Relaxed structures: NbSiSb

In NbSiSb, a fraction x of the Sb atoms was replaced by Bi. Every composition used one cell of 12 atoms with 4 of these sites, and the atoms and the lattice relaxed.

NbSiSb (P4/nmm), relaxed in PBEsol (VASP):
{"group": "P4/nmm", "origin": 2, "cell": {"a": 3.626, "c": 8.159}, "sites": [["Nb", "2c", 0.25, 0.25, 0.7606], ["Sb", "2c", 0.25, 0.25, 0.3835], ["Si", "2a", 0.25, 0.75, 0]]}

Nb4Si4BiSb3 (I4mm), relaxed in PBEsol (VASP):
{"group": "I4mm", "cell": {"a": 5.154, "c": 16.422}, "sites": [["Bi", "2a", 0, 0, 0.0577], ["Nb", "2a", 0, 0, 0.3696], ["Nb", "2a", 0, 0, 0.8685], ["Nb", "4b", 0, 0.5, 0.132], ["Sb", "2a", 0, 0, 0.5595], ["Sb", "4b", 0, 0.5, 0.4399], ["Si", "8c", 0.2496, 0.2496, 0.2502]]}

Nb2Si2BiSb (P4mm), relaxed in r2SCAN (VASP):
{"group": "P4mm", "cell": {"a": 3.689, "c": 8.338}, "sites": [["Bi", "1b", 0.5, 0.5, 0.6181], ["Nb", "1a", 0, 0, 0.7688], ["Nb", "1b", 0.5, 0.5, 0.2359], ["Sb", "1a", 0, 0, 0.3757], ["Si", "2c", 0, 0.5, 0.0008]]}

Nb2Si2BiSb (P4mm), relaxed in PBEsol (VASP):
{"group": "P4mm", "cell": {"a": 3.663, "c": 8.269}, "sites": [["Bi", "1b", 0.5, 0.5, 0.6174], ["Nb", "1a", 0, 0, 0.7678], ["Nb", "1b", 0.5, 0.5, 0.2368], ["Sb", "1a", 0, 0, 0.3762], ["Si", "2c", 0, 0.5, 0.0009]]}

Nb4Si4Bi3Sb (I4mm), relaxed in PBEsol (VASP):
{"group": "I4mm", "cell": {"a": 5.207, "c": 16.637}, "sites": [["Bi", "2a", 0, 0, 0.4392], ["Bi", "4b", 0, 0.5, 0.0602], ["Nb", "2a", 0, 0, 0.1341], ["Nb", "2a", 0, 0, 0.6349], ["Nb", "4b", 0, 0.5, 0.3668], ["Sb", "2a", 0, 0, 0.9368], ["Si", "8c", 0.2495, 0.2495, 0.2502]]}

NbSiBi (P4/nmm), relaxed in r2SCAN (VASP):
{"group": "P4/nmm", "origin": 2, "cell": {"a": 3.726, "c": 8.456}, "sites": [["Bi", "2c", 0.25, 0.25, 0.3753], ["Nb", "2c", 0.25, 0.25, 0.7714], ["Si", "2a", 0.25, 0.75, 0]]}
